Relaxed point defects in MnV2O7 (C2)

Each is one defect in a periodic cell, named by the atoms that it adds and removes. Nearby atoms may have rearranged, and its site needn't be the most stable one. Unless it was free, the lattice is the bulk crystal's, which may come from another functional.

One O vacancy (Mn8O55V16, net moment 2 μB), relaxed in r2SCAN+U:
79
Lattice="-4.8094 0 -9.0589 -7.067 7.7249 0.076 18.9434 0 8.907" pbc="T T T"
O -5.318 3.985 -7.48
O -2.056 0.067 -7.443
V -3.558 0.918 -7.062
V -6.954 4.606 -7.035
O -3.174 2.529 -6.559
O -6.669 6.117 -6.367
Mn -6.122 7.446 -5.13
Mn -2.6 3.576 -5.049
O -4.356 3.591 -4.324
O -7.774 7.341 -4.319
O 1.424 1.015 -3.973
O -1.928 1.983 -4.002
O -5.378 6.152 -3.968
O -2.088 4.847 -3.78
V 5.466 0.748 -3.405
V 1.906 4.559 -3.393
V -1.576 0.568 -3.263
V -5.104 4.642 -3.253
O 3.919 0.01 -3.004
O 0.36 3.807 -2.963
V 2.327 0.67 -2.566
V -1.145 4.567 -2.41
O -0.689 1.044 -1.854
O 6.302 0.991 -1.931
O 2.692 4.797 -1.888
O 2.571 2.143 -1.82
O -4.223 4.869 -1.8
O -0.771 6.057 -1.722
O 5.189 3.763 -1.469
O -2.006 3.559 -1.354
O -5.566 7.412 -1.382
O 1.503 7.49 -1.448
Mn 3.384 3.49 -0.757
Mn -0.173 7.461 -0.622
O 8.702 3.716 0.084
O 5.197 7.531 0.109
O -1.849 7.466 0.215
O 0.411 1.091 0.543
O 7.415 1.083 0.475
O 4.044 2.226 0.468
O 11.049 2.262 0.48
O 7.503 6.148 0.489
O -3.073 4.873 0.617
O 0.619 6.17 0.574
O 3.019 4.6 0.844
V 11.393 0.759 1.135
V 7.767 4.639 1.147
V 4.341 0.737 1.195
O 6.075 4.012 1.413
V 1.102 4.809 1.417
O 9.837 0.016 1.514
V 8.302 0.82 1.911
V 4.537 4.666 1.965
O 12.23 1.059 2.599
O 8.683 2.322 2.562
O 8.612 4.889 2.613
O 4.971 6.179 2.562
O 5.15 1.029 2.658
O 1.492 5.296 2.892
O 11.035 3.714 2.966
O 7.452 7.696 3.018
O 0.377 7.645 3.11
O 4.022 3.756 3.229
Mn 9.315 3.613 3.78
Mn 5.741 7.464 3.841
O 7.63 3.562 4.653
O 4.076 7.45 4.684
O 9.983 2.244 4.944
O 6.402 6.039 4.916
O 13.366 0.977 5.021
O 9.818 4.885 5.019
O 12.283 3.934 6.056
O 8.695 7.629 6.179
V 10.742 4.7 6.447
V 14.26 0.734 6.468
O 11.024 6.239 7.113
O 14.587 2.232 7.172
Mn 15.234 3.589 8.333
Mn 11.695 7.483 8.331
